Relaxed point defects in Sc2AlCo3 (P63/mmc)

Each is one defect in a periodic cell, named by the atoms that it adds and removes. Nearby atoms may have rearranged, and its site needn't be the most stable one. Unless it was free, the lattice is the bulk crystal's, which may come from another functional.

One interstitial H atom (Al2Co6HSc4, net moment 7.5 μB), relaxed in r2SCAN with the lattice free:
13
Lattice="-2.4903 -4.3369 0 -5.001 0.0117 0 0 0 -8.2192" pbc="T T T"
Sc -2.481 -1.421 -7.839
Co -3.826 -3.685 -6.312
Co -6.194 -3.564 -6.312
H -3.636 -2.087 -6.312
Co -5.114 -1.453 -6.312
Sc -2.481 -1.421 -4.786
Al -2.493 -4.327 -4.252
Sc -5.011 -2.881 -3.691
Co -2.505 -2.83 -2.203
Co -3.713 -0.737 -2.203
Co -1.31 -0.745 -2.203
Sc -5.011 -2.881 -0.714
Al -2.493 -4.327 -0.153
